Relaxed structures from a DFT study of a vacancy of O next to a vacancy of O in InGaZnO4 (P2/m)

They can include metastable forms and reference structures, such as a clean host or a free molecule. Learned potentials proposed many of the starting structures, and made any amorphous part.

A periodic cell (Ga24In24O94Zn24, charge +2), relaxed in HSE06:
166
Lattice="-9.4983 3.2922 -8.6329 -2.0037 -9.8765 8.6329 -7.7547 6.5843 8.6329" pbc="T T T"
O -11.421 4.932 -5.489
O -8.578 3.279 -5.364
In -10.484 3.284 -4.409
In -7.616 1.66 -4.318
In -10.517 0.008 -4.223
O -6.672 0.008 -3.306
O -12.356 3.282 -3.345
O -9.55 1.686 -3.195
O -9.58 -1.64 -3.143
Zn -12.456 3.303 -1.395
Ga -9.54 4.959 -1.43
Zn -12.445 0.031 -1.278
Zn -6.693 0.012 -1.315
Ga -9.532 1.655 -1.284
Zn -6.694 3.311 -1.329
Zn -12.428 6.567 -1.33
Ga -15.3 8.208 -1.262
Ga -9.56 -1.629 -1.194
Ga -3.802 1.633 -1.249
O -4.71 -0.023 -1.073
O -10.456 -3.292 -1.023
O -10.454 0.044 -1.032
O -10.439 3.337 -1.03
O -7.716 -1.618 -0.892
O -13.456 1.695 -0.892
O -7.717 1.667 -0.904
O -13.459 4.92 -0.919
O -9.55 -4.954 0.931
O -3.786 -1.667 0.904
O -9.554 -1.618 0.939
O -3.787 1.618 0.892
O -15.298 4.957 0.919
O -15.3 8.181 0.892
O -12.549 -3.293 1.023
O -6.789 -3.292 1.033
O -1.049 -0.044 1.032
O -9.54 1.681 1.017
O -12.537 0.026 1.054
O -6.793 0.023 1.073
Zn -10.556 3.312 1.051
O -6.768 3.302 1.068
O -12.539 6.57 1.052
Ga -7.698 -4.952 1.228
Ga -13.445 -1.633 1.22
Ga -7.701 -1.634 1.249
O -12.489 3.307 1.159
Zn -10.56 -6.615 1.278
Zn -10.561 -3.289 1.296
Zn -4.809 -3.311 1.329
Ga -1.971 -1.655 1.285
Zn -4.81 -0.012 1.315
Ga -13.456 1.668 1.262
Ga -7.691 1.669 1.263
Ga -13.454 4.939 1.264
O -9.549 4.898 1.302
Zn -10.559 0.027 1.366
Zn -16.3 6.573 1.396
O -7.682 -4.938 3.175
O -1.953 -1.686 3.196
O -13.43 -1.622 3.169
O -7.693 -1.643 3.193
O -13.476 1.691 3.21
O -7.655 1.7 3.241
O -4.716 3.29 3.248
O -13.487 4.915 3.221
O -13.464 8.226 3.183
O -10.583 -3.257 3.282
O -4.845 -3.316 3.314
O -4.83 -0.008 3.306
O -16.402 3.305 3.319
O -7.609 4.883 3.253
O -10.626 6.547 3.339
O -16.4 6.594 3.345
O -10.584 0.091 3.353
In -9.601 -4.926 4.24
In -12.488 -3.272 4.248
In -6.575 3.282 4.184
In -9.632 4.862 4.222
In -6.752 -6.588 4.31
In -6.755 -3.289 4.324
In -3.887 -1.66 4.319
In -15.333 -1.638 4.317
In -9.62 -1.618 4.316
In -12.507 0.013 4.305
In -6.733 0 4.309
In -15.427 1.638 4.317
In -3.817 1.632 4.285
In -15.44 4.952 4.348
In -12.525 6.585 4.324
In -3.906 -4.951 4.393
In -9.625 1.723 4.411
In -12.682 3.303 4.449
O -8.661 -6.56 5.319
O -11.541 -4.94 5.344
O -14.357 -3.305 5.314
O -8.665 -3.293 5.32
O -14.403 0.01 5.318
O -8.631 0.037 5.295
O -5.814 -8.233 5.44
O -2.924 -6.619 5.351
O -2.925 -3.279 5.364
O -11.551 -1.648 5.438
O -11.648 1.701 5.38
O -5.771 1.669 5.413
O -14.541 3.295 5.385
O -11.602 4.884 5.392
O -5.825 -4.938 5.458
O -5.794 -1.641 5.45
O -17.33 1.622 5.464
Zn -2.945 -6.587 7.337
Zn -8.705 -3.298 7.31
Zn -14.44 -0.01 7.308
Zn -8.698 0.003 7.298
O -9.709 1.686 7.333
Zn -8.699 6.557 7.267
Ga -5.809 -4.925 7.405
Ga -11.548 -1.649 7.387
Ga -5.808 -1.634 7.402
Ga -17.315 1.633 7.413
Ga -5.804 1.645 7.369
Ga -11.558 1.655 7.365
Zn -14.485 3.293 7.381
Ga -11.567 4.915 7.37
O -6.769 3.278 7.474
O -6.718 -6.584 7.6
O -12.433 -3.335 7.626
O -6.726 -3.276 7.596
O -18.223 -0.027 7.579
O -12.452 0.004 7.571
O -6.719 0.014 7.581
O -12.49 3.282 7.565
Zn -8.701 3.272 7.582
O -9.717 4.903 7.616
O -3.953 -8.259 7.694
O -3.957 -4.923 7.702
O -15.459 -1.669 7.693
O -9.706 -1.644 7.709
O -15.473 1.621 7.725
O -9.783 -4.94 7.762
O -5.788 -4.913 9.541
O -11.479 1.647 9.504
O -11.555 -1.649 9.557
O -5.802 -1.623 9.573
O -8.828 0.043 9.641
O -8.81 -3.297 9.695
O -14.536 -0.016 9.671
O -8.818 3.247 9.664
Ga -3.947 -8.248 9.827
Zn -6.776 -6.586 9.885
Ga -9.703 -4.947 9.901
Ga -15.453 -1.659 9.864
Ga -9.713 -1.643 9.879
Zn -12.563 -3.295 9.968
Zn -6.821 -3.282 9.958
Zn -12.557 0.006 9.956
Zn -6.83 0.017 9.963
Ga -9.718 1.625 10.063
O -9.71 -1.644 11.828
O -6.859 -3.303 11.948
O -12.597 0.001 11.946
O -9.72 1.648 11.922
In -8.754 -3.305 12.961
In -11.641 -1.674 12.951
In -8.774 -0.021 13.018
O -10.677 -3.383 13.913
O -7.785 -4.983 14.056

A periodic cell (Ga24In24O94Zn24), relaxed in HSE06:
166
Lattice="-9.4983 3.2922 -8.6329 -2.0037 -9.8765 8.6329 -7.7547 6.5843 8.6329" pbc="T T T"
O -11.437 4.907 -5.439
O -8.628 3.294 -5.324
In -7.628 1.646 -4.319
In -10.493 -0.009 -4.238
In -10.493 3.301 -4.241
O -6.625 -0.002 -3.319
O -12.407 3.321 -3.255
O -9.538 -1.665 -3.174
O -9.522 1.648 -3.149
Zn -12.441 -0.025 -1.277
Zn -6.605 -0.042 -1.321
Zn -12.455 3.306 -1.273
Zn -6.678 3.279 -1.323
Zn -12.458 6.598 -1.328
Ga -9.534 -1.66 -1.223
Ga -9.514 1.629 -1.205
Ga -3.793 1.596 -1.238
Ga -9.545 4.949 -1.229
Ga -15.345 8.234 -1.237
O -10.467 -3.296 -1.024
O -4.602 -0.117 -0.997
O -10.449 -0.015 -1.038
O -10.446 3.288 -1.021
O -7.689 -1.647 -0.926
O -13.473 1.636 -0.928
O -7.655 1.607 -0.92
O -13.504 4.963 -0.912
O -9.543 -4.968 0.927
O -9.514 -1.659 0.935
O -9.501 1.622 0.912
O -3.798 1.591 0.938
O -9.532 4.949 0.928
O -15.349 4.978 0.919
O -15.316 8.231 0.926
O -12.55 -3.333 1.05
O -6.723 -3.284 1.038
O -1.137 -0.112 0.987
O -12.539 -0.016 1.03
O -12.559 3.297 1.021
O -6.775 3.288 1.033
O -12.556 6.599 1.038
O -6.7 -0.028 1.05
Ga -7.683 -4.923 1.224
Ga -13.455 -1.673 1.24
Ga -7.66 -1.65 1.237
Ga -13.46 1.636 1.229
Ga -7.644 1.618 1.234
Ga -13.491 4.956 1.204
Zn -10.628 -6.609 1.312
Zn -10.557 -3.307 1.313
Zn -4.694 -3.136 1.294
Zn -4.672 -0.172 1.302
Zn -10.547 -0.013 1.327
Zn -10.55 3.279 1.273
Zn -16.4 6.626 1.321
Ga -2.252 -1.64 1.457
O -13.483 4.937 3.149
O -7.695 -4.933 3.175
O -13.45 -1.649 3.189
O -7.696 -1.646 3.187
O -13.461 1.631 3.174
O -7.689 1.642 3.183
O -7.68 4.939 3.172
O -13.467 8.249 3.174
O -10.605 -3.29 3.306
O -4.828 -3.259 3.308
O -1.955 -1.644 3.333
O -10.608 0.003 3.313
O -4.826 -0.029 3.319
O -16.353 3.288 3.318
O -10.598 3.263 3.255
O -4.854 3.284 3.32
O -16.38 6.586 3.319
O -10.595 6.614 3.264
In -12.511 3.283 4.241
In -9.618 4.938 4.208
In -12.512 6.593 4.238
In -6.752 -6.584 4.321
In -9.625 -4.938 4.298
In -3.875 -4.933 4.303
In -12.505 -3.293 4.306
In -6.746 -3.292 4.297
In -15.384 -1.648 4.316
In -9.625 -1.644 4.317
In -12.504 0.001 4.326
In -6.747 0.001 4.301
In -15.384 1.645 4.335
In -3.879 1.64 4.316
In -9.627 1.652 4.317
In -6.76 3.291 4.331
In -15.377 4.938 4.319
In -3.889 -1.646 4.425
O -8.656 -6.58 5.315
O -2.901 -6.585 5.317
O -14.4 -3.295 5.319
O -8.648 -3.294 5.311
O -14.404 -0.003 5.327
O -8.652 0.008 5.313
O -14.377 3.29 5.323
O -8.681 3.322 5.314
O -11.551 4.936 5.3
O -5.82 -8.259 5.44
O -5.805 -4.938 5.438
O -2.911 -3.322 5.369
O -11.558 -1.643 5.444
O -5.817 1.65 5.45
O -11.568 1.677 5.439
O -11.547 -4.923 5.459
O -5.827 -1.646 5.461
O -17.313 1.64 5.457
Ga -11.255 4.932 7.176
Zn -2.946 -6.621 7.308
Zn -8.693 -3.282 7.302
Zn -14.451 0.015 7.32
Zn -8.707 0.038 7.304
Zn -14.38 3.317 7.32
Zn -8.835 3.465 7.33
Zn -8.813 6.428 7.339
Ga -5.806 -4.958 7.389
Ga -11.554 -1.619 7.393
Ga -5.824 -1.648 7.41
Ga -17.325 1.631 7.409
Ga -11.553 1.696 7.392
Ga -5.862 1.674 7.399
O -6.696 -6.62 7.585
O -12.47 -3.276 7.603
O -6.714 -3.31 7.598
O -18.286 -0.008 7.595
O -12.459 0.041 7.583
O -6.732 0.004 7.6
O -6.807 3.32 7.582
O -12.369 3.404 7.645
O -3.952 -8.281 7.689
O -3.967 -4.974 7.722
O -9.701 -4.941 7.705
O -15.495 -1.633 7.698
O -9.707 -1.627 7.692
O -15.465 1.676 7.706
O -9.709 1.701 7.695
O -11.543 -1.61 9.544
O -5.804 -4.958 9.574
O -5.81 -1.643 9.561
O -11.558 1.697 9.576
O -8.904 3.409 9.63
O -8.796 -3.275 9.668
O -14.542 0.004 9.656
O -8.814 0.036 9.68
Ga -3.958 -8.28 9.873
Ga -9.686 -4.936 9.856
Zn -12.568 -3.267 9.91
Ga -15.474 -1.632 9.855
Ga -9.704 -1.626 9.876
Ga -9.714 1.696 9.871
Zn -6.804 -6.622 9.962
Zn -6.817 -3.302 9.963
Zn -12.564 0.037 9.957
Zn -6.829 0.013 9.956
O -9.705 -1.646 11.827
O -9.69 1.674 11.826
O -12.609 0 11.948
O -6.862 -3.29 11.954
In -8.758 0 12.945
In -8.764 -3.292 12.969
In -11.635 -1.651 12.963
O -10.683 -3.326 13.958
O -7.814 -4.939 14.079

A periodic cell (Ga24In24O94Zn24, charge +2), relaxed in DD-r2SCAN (24.7% exact exchange):
166
Lattice="-9.4467 3.2725 -8.5453 -1.9887 -9.8174 8.5453 -7.7065 6.545 8.5453" pbc="T T T"
O -11.357 4.902 -5.435
O -8.53 3.259 -5.313
In -10.425 3.263 -4.364
In -7.575 1.651 -4.272
In -10.459 0.01 -4.18
O -6.636 0.008 -3.268
O -12.285 3.261 -3.306
O -9.497 1.677 -3.157
O -9.527 -1.629 -3.109
Zn -12.379 3.282 -1.369
Ga -9.487 4.927 -1.406
Zn -12.372 0.031 -1.256
Zn -6.653 0.013 -1.292
Ga -9.479 1.647 -1.259
Zn -6.653 3.291 -1.305
Zn -12.354 6.527 -1.304
Ga -9.508 -1.618 -1.177
Ga -3.782 1.624 -1.232
Ga -15.213 8.16 -1.243
O -4.684 -0.022 -1.058
O -10.396 -3.271 -1.009
O -10.394 0.044 -1.015
O -10.38 3.318 -1.014
O -7.674 -1.608 -0.884
O -13.38 1.685 -0.88
O -7.673 1.658 -0.893
O -13.381 4.888 -0.907
O -9.494 -4.924 0.924
O -3.764 -1.657 0.895
O -9.497 -1.608 0.933
O -3.763 1.608 0.886
O -15.209 4.929 0.909
O -15.21 8.132 0.882
O -12.476 -3.273 1.011
O -6.751 -3.272 1.022
O -12.464 0.026 1.043
O -1.043 -0.044 1.016
O -9.483 1.673 1.006
O -12.466 6.532 1.038
O -6.753 0.022 1.06
O -12.416 3.287 1.145
Zn -10.497 3.291 1.053
O -6.726 3.281 1.056
Ga -7.652 -4.921 1.212
Ga -13.365 -1.624 1.205
Ga -7.655 -1.624 1.233
Ga -13.377 1.658 1.244
Ga -7.643 1.659 1.248
Ga -13.375 4.91 1.245
Zn -10.501 -6.575 1.258
Zn -10.501 -3.269 1.277
Zn -4.784 -3.291 1.306
Ga -1.958 -1.647 1.26
Zn -10.498 0.027 1.346
Zn -4.783 -0.013 1.294
O -9.491 4.866 1.289
Zn -16.212 6.536 1.371
O -7.635 -4.908 3.141
O -13.351 -1.613 3.137
O -13.385 8.177 3.148
O -10.52 -3.235 3.247
O -1.94 -1.677 3.159
O -7.647 -1.633 3.161
O -13.397 1.681 3.175
O -7.608 1.688 3.206
O -4.686 3.269 3.215
O -13.409 4.886 3.184
O -7.56 4.856 3.216
O -4.816 -3.297 3.277
O -4.801 -0.008 3.27
O -10.52 0.095 3.319
O -16.308 3.286 3.28
O -10.564 6.505 3.3
O -16.305 6.557 3.307
In -6.537 3.262 4.143
In -9.545 -4.896 4.197
In -12.414 -3.253 4.206
In -3.793 1.622 4.245
In -9.575 4.827 4.174
In -6.712 -6.548 4.266
In -6.714 -3.269 4.281
In -3.862 -1.65 4.274
In -15.242 -1.628 4.276
In -9.563 -1.606 4.275
In -12.433 0.013 4.262
In -6.692 -0.001 4.267
In -15.336 1.629 4.271
In -15.35 4.924 4.302
In -12.451 6.546 4.28
In -3.881 -4.921 4.35
In -9.568 1.719 4.373
In -12.606 3.283 4.404
O -8.579 0.04 5.246
O -2.906 -6.582 5.3
O -8.61 -6.52 5.27
O -11.472 -4.91 5.294
O -14.271 -3.286 5.267
O -8.614 -3.273 5.271
O -2.907 -3.259 5.315
O -14.318 0.012 5.269
O -11.583 1.69 5.331
O -14.457 3.276 5.331
O -11.535 4.857 5.34
O -5.779 -8.184 5.386
O -5.79 -4.909 5.406
O -11.484 -1.639 5.387
O -5.758 -1.632 5.399
O -17.228 1.613 5.41
O -5.734 1.659 5.363
Zn -8.65 -3.28 7.246
Zn -14.352 -0.009 7.243
Zn -8.645 0.004 7.234
Zn -8.645 6.518 7.201
Zn -2.924 -6.548 7.27
Ga -5.773 -4.896 7.335
Ga -11.481 -1.64 7.32
Ga -5.774 -1.624 7.334
Ga -17.214 1.624 7.342
Ga -11.492 1.645 7.295
Ga -5.768 1.635 7.302
O -9.652 1.679 7.259
Zn -14.399 3.275 7.31
Ga -11.501 4.886 7.299
O -6.727 3.259 7.401
O -6.675 -6.545 7.525
O -6.684 -3.257 7.523
O -18.115 -0.025 7.504
O -12.377 0.004 7.5
O -6.677 0.014 7.509
O -12.417 3.264 7.491
Zn -8.646 3.254 7.494
O -9.66 4.872 7.541
O -3.928 -8.209 7.613
O -3.932 -4.893 7.623
O -12.357 -3.317 7.557
O -15.367 -1.658 7.614
O -9.649 -1.634 7.63
O -15.383 1.613 7.645
O -9.725 -4.912 7.688
O -5.749 -4.885 9.447
O -11.407 1.639 9.405
O -11.483 -1.638 9.462
O -5.765 -1.614 9.479
O -8.775 0.045 9.535
O -8.755 -3.276 9.593
O -14.449 -0.015 9.569
O -8.764 3.228 9.561
Ga -3.918 -8.199 9.724
Zn -6.733 -6.547 9.782
Ga -9.64 -4.917 9.797
Zn -6.78 -3.263 9.85
Ga -15.359 -1.648 9.759
Ga -9.651 -1.632 9.772
Zn -12.482 0.008 9.846
Zn -12.487 -3.276 9.858
Zn -6.79 0.018 9.851
Ga -9.656 1.618 9.953
O -9.648 -1.633 11.705
O -6.814 -3.284 11.824
O -12.518 0.001 11.821
O -9.66 1.638 11.798
In -8.699 -3.285 12.83
In -11.569 -1.666 12.818
In -8.719 -0.019 12.886
O -10.612 -3.368 13.774
O -7.735 -4.953 13.917

A periodic cell (Ga24In24O94Zn24), relaxed in DD-r2SCAN (24.7% exact exchange):
166
Lattice="-9.4467 3.2725 -8.5453 -1.9887 -9.8174 8.5453 -7.7065 6.545 8.5453" pbc="T T T"
O -11.373 4.877 -5.387
O -8.581 3.274 -5.273
In -7.586 1.636 -4.275
In -10.435 -0.009 -4.195
In -10.435 3.281 -4.198
O -6.588 -0.002 -3.281
O -12.336 3.303 -3.216
O -9.485 -1.656 -3.138
O -9.468 1.638 -3.114
Zn -12.367 -0.027 -1.254
Zn -6.56 -0.043 -1.299
Zn -12.383 3.287 -1.25
Zn -6.638 3.259 -1.301
Zn -12.386 6.558 -1.306
Ga -9.48 -1.652 -1.204
Ga -9.459 1.618 -1.187
Ga -3.773 1.584 -1.218
Ga -9.492 4.92 -1.212
Ga -15.261 8.185 -1.217
O -10.407 -3.277 -1.008
O -4.572 -0.122 -0.987
O -10.387 -0.015 -1.023
O -10.385 3.267 -1.008
O -7.645 -1.637 -0.916
O -13.397 1.625 -0.922
O -7.611 1.594 -0.912
O -13.431 4.933 -0.905
O -9.486 -4.941 0.92
O -9.455 -1.65 0.928
O -9.441 1.611 0.905
O -3.776 1.577 0.929
O -9.476 4.92 0.922
O -15.261 4.951 0.912
O -15.227 8.182 0.917
O -12.477 -3.315 1.037
O -6.678 -3.265 1.024
O -1.134 -0.117 0.979
O -12.466 -0.016 1.017
O -6.655 -0.029 1.037
O -12.487 3.277 1.008
O -6.735 3.268 1.017
O -12.485 6.56 1.024
Ga -7.635 -4.892 1.206
Ga -13.375 -1.665 1.223
Ga -7.612 -1.64 1.218
Ga -13.38 1.625 1.213
Ga -7.595 1.606 1.216
Ga -13.413 4.927 1.188
Zn -10.572 -6.57 1.291
Zn -10.497 -3.287 1.292
Zn -4.661 -3.107 1.276
Zn -4.639 -0.182 1.284
Zn -10.486 -0.014 1.306
Zn -10.49 3.257 1.251
Zn -16.312 6.588 1.3
Ga -2.245 -1.631 1.439
O -7.648 -4.903 3.141
O -13.382 1.62 3.14
O -7.642 1.632 3.148
O -13.404 4.907 3.115
O -7.631 4.909 3.135
O -13.388 8.201 3.139
O -13.371 -1.639 3.154
O -7.649 -1.636 3.151
O -10.536 3.242 3.217
O -10.533 6.577 3.225
O -10.542 -3.269 3.269
O -4.798 -3.238 3.274
O -1.945 -1.635 3.3
O -10.546 0.003 3.277
O -4.796 -0.031 3.284
O -16.257 3.268 3.281
O -4.826 3.264 3.283
O -16.285 6.546 3.282
In -12.437 3.264 4.198
In -9.56 4.909 4.156
In -12.437 6.554 4.195
In -6.712 -6.545 4.278
In -9.567 -4.908 4.254
In -3.852 -4.904 4.259
In -12.431 -3.274 4.262
In -6.705 -3.273 4.254
In -15.294 -1.638 4.273
In -9.567 -1.635 4.273
In -12.43 0.001 4.284
In -6.706 0 4.258
In -15.294 1.635 4.292
In -9.57 1.642 4.274
In -3.856 1.63 4.272
In -6.72 3.272 4.288
In -15.287 4.909 4.276
In -3.865 -1.636 4.39
O -11.481 4.907 5.246
O -8.604 -6.541 5.265
O -2.882 -6.545 5.267
O -14.315 -3.275 5.269
O -8.596 -3.275 5.261
O -2.892 -3.304 5.32
O -14.319 -0.003 5.277
O -8.6 0.008 5.263
O -14.292 3.271 5.274
O -8.63 3.304 5.262
O -5.785 -8.21 5.388
O -11.479 -4.893 5.406
O -5.77 -4.909 5.387
O -11.49 -1.633 5.392
O -5.795 -1.637 5.41
O -17.213 1.631 5.405
O -5.783 1.64 5.398
O -11.499 1.668 5.388
Ga -11.18 4.903 7.106
Zn -2.925 -6.585 7.243
Zn -8.638 -3.261 7.237
Zn -8.653 0.042 7.239
Ga -5.771 -4.93 7.322
Ga -11.486 -1.608 7.323
Ga -5.791 -1.638 7.342
Zn -14.364 0.015 7.254
Ga -17.226 1.62 7.34
Ga -11.485 1.688 7.324
Ga -5.831 1.666 7.33
Zn -14.289 3.297 7.255
Zn -8.786 3.455 7.262
Zn -8.765 6.379 7.27
O -6.654 -6.583 7.513
O -12.395 -3.257 7.529
O -6.672 -3.291 7.526
O -18.183 -0.008 7.521
O -12.384 0.043 7.509
O -6.69 0.004 7.529
O -6.771 3.301 7.509
O -3.927 -8.237 7.612
O -9.644 -4.912 7.626
O -3.942 -4.947 7.644
O -15.406 -1.623 7.618
O -9.649 -1.615 7.613
O -15.375 1.668 7.626
O -9.65 1.696 7.617
O -12.292 3.389 7.567
O -11.472 -1.598 9.447
O -5.765 -4.93 9.478
O -5.771 -1.633 9.465
O -11.487 1.691 9.479
O -8.853 3.394 9.533
O -8.742 -3.254 9.565
O -14.454 0.005 9.554
O -8.761 0.037 9.578
Ga -9.624 -4.907 9.749
Ga -3.929 -8.233 9.767
Zn -12.494 -3.245 9.8
Ga -15.381 -1.621 9.75
Ga -9.643 -1.615 9.769
Zn -12.489 0.04 9.848
Zn -6.788 0.013 9.847
Ga -9.652 1.688 9.764
Zn -6.761 -6.587 9.853
Zn -6.776 -3.284 9.855
O -9.645 -1.636 11.704
O -9.629 1.665 11.703
O -6.818 -3.27 11.83
O -12.532 0 11.824
In -8.709 -3.272 12.837
In -11.562 -1.641 12.832
In -8.703 0 12.813
O -10.617 -3.307 13.818
O -7.765 -4.909 13.94

A periodic cell (Ga24In24O94Zn24, charge +2), relaxed in r2SCAN:
166
Lattice="-9.5138 3.2959 -8.5977 -2.0024 -9.8877 8.5977 -7.7605 6.5918 8.5977" pbc="T T T"
O -11.442 4.939 -5.474
O -8.587 3.28 -5.356
In -10.501 3.282 -4.406
In -7.63 1.664 -4.291
In -10.531 0.014 -4.19
O -6.684 0.008 -3.28
O -12.368 3.281 -3.324
O -9.565 1.698 -3.167
O -9.59 -1.643 -3.122
Zn -12.464 3.304 -1.379
Ga -9.562 4.96 -1.435
Zn -12.459 0.032 -1.257
Zn -6.701 0.014 -1.296
Zn -6.705 3.318 -1.306
Zn -12.442 6.574 -1.307
Ga -9.574 -1.628 -1.178
Ga -3.812 1.638 -1.234
Ga -9.547 1.66 -1.249
Ga -15.32 8.219 -1.243
O -4.721 -0.023 -1.065
O -10.474 -3.294 -1.008
O -10.473 0.043 -1.023
O -10.459 3.351 -1.006
O -7.722 -1.621 -0.886
O -13.472 1.7 -0.879
O -7.721 1.668 -0.897
O -13.471 4.919 -0.907
O -9.56 -4.96 0.927
O -3.797 -1.668 0.899
O -9.566 -1.616 0.938
O -3.795 1.621 0.887
O -15.321 4.969 0.909
O -15.32 8.188 0.881
O -12.56 -3.298 1.01
O -6.789 -3.297 1.02
O -12.543 0.024 1.044
O -1.044 -0.043 1.025
O -9.555 1.683 0.992
O -12.549 6.58 1.033
O -6.797 0.024 1.066
Zn -10.572 3.315 1.073
O -6.772 3.303 1.057
Ga -7.701 -4.957 1.213
Ga -13.46 -1.636 1.206
Ga -7.706 -1.638 1.236
Ga -13.472 1.669 1.244
O -12.498 3.31 1.159
Ga -13.468 4.947 1.244
Zn -10.575 -6.623 1.258
Zn -10.574 -3.292 1.277
Zn -4.812 -3.317 1.307
Ga -1.97 -1.66 1.251
Zn -4.817 -0.013 1.298
Ga -7.698 1.67 1.259
Zn -10.57 0.028 1.365
O -9.566 4.889 1.392
Zn -16.328 6.584 1.381
O -7.687 -4.943 3.156
O -7.7 -1.653 3.174
O -1.953 -1.697 3.168
O -13.449 -1.626 3.15
O -13.497 1.688 3.185
O -7.673 1.7 3.231
O -4.725 3.29 3.236
O -13.507 4.931 3.196
O -7.595 4.89 3.239
O -13.483 8.239 3.164
O -10.594 -3.259 3.256
O -4.848 -3.326 3.287
O -4.834 -0.008 3.282
O -10.589 0.096 3.344
O -16.425 3.311 3.289
O -16.423 6.607 3.325
O -10.65 6.579 3.309
In -9.644 4.865 4.145
In -9.611 -4.932 4.215
In -12.504 -3.276 4.224
In -6.588 3.281 4.191
In -6.759 -6.593 4.29
In -6.761 -3.294 4.309
In -3.888 -1.664 4.293
In -15.352 -1.641 4.304
In -9.631 -1.624 4.301
In -12.522 0.01 4.283
In -6.738 -0.005 4.287
In -15.442 1.641 4.295
In -3.821 1.632 4.274
In -15.457 4.96 4.325
In -12.54 6.597 4.312
In -3.909 -4.955 4.385
In -12.69 3.311 4.408
In -9.634 1.727 4.454
O -8.672 -6.561 5.312
O -2.926 -6.628 5.344
O -11.555 -4.947 5.314
O -14.369 -3.311 5.31
O -8.678 -3.305 5.313
O -14.419 0.011 5.307
O -8.628 0.013 5.29
O -5.82 -8.234 5.425
O -5.833 -4.944 5.444
O -2.931 -3.28 5.358
O -11.569 -1.658 5.427
O -5.795 -1.647 5.435
O -17.346 1.626 5.449
O -11.684 1.702 5.36
O -5.772 1.661 5.404
O -14.553 3.302 5.364
O -11.606 4.892 5.368
O -9.712 1.703 7.207
Zn -8.708 6.564 7.234
Zn -2.946 -6.595 7.322
Zn -8.718 -3.309 7.297
Zn -14.45 -0.009 7.288
Zn -8.706 0.005 7.285
Ga -11.57 1.661 7.335
Zn -14.497 3.298 7.35
Ga -11.58 4.922 7.34
Ga -5.819 -4.931 7.386
Ga -11.563 -1.653 7.37
Ga -5.817 -1.637 7.382
Ga -17.334 1.636 7.393
Ga -5.811 1.645 7.355
O -6.78 3.282 7.44
O -12.506 3.289 7.543
Zn -8.707 3.277 7.526
O -6.731 -6.59 7.58
O -12.445 -3.351 7.624
O -6.741 -3.281 7.575
O -18.251 -0.024 7.555
O -12.465 0.007 7.551
O -6.729 0.013 7.566
O -9.724 4.91 7.608
O -3.954 -8.271 7.662
O -3.96 -4.927 7.672
O -15.47 -1.668 7.665
O -9.713 -1.646 7.682
O -15.486 1.625 7.691
O -9.813 -4.948 7.754
O -11.468 1.653 9.443
O -5.795 -4.92 9.506
O -11.567 -1.649 9.515
O -5.811 -1.628 9.532
O -8.816 -3.303 9.646
O -14.54 -0.014 9.622
O -8.835 0.056 9.573
O -8.819 3.241 9.605
Ga -3.946 -8.259 9.777
Zn -6.784 -6.594 9.847
Ga -15.464 -1.658 9.815
Ga -9.718 -1.642 9.827
Ga -9.711 -4.957 9.862
Zn -12.575 -3.301 9.912
Zn -6.831 -3.287 9.909
Zn -12.563 0.013 9.9
Zn -6.837 0.019 9.906
Ga -9.716 1.632 10.034
O -9.712 -1.638 11.77
O -6.862 -3.306 11.89
O -12.603 0.009 11.884
O -9.725 1.652 11.883
In -8.758 -3.306 12.914
In -11.65 -1.672 12.896
In -8.777 -0.019 12.973
O -10.692 -3.392 13.853
O -7.784 -4.984 14.012
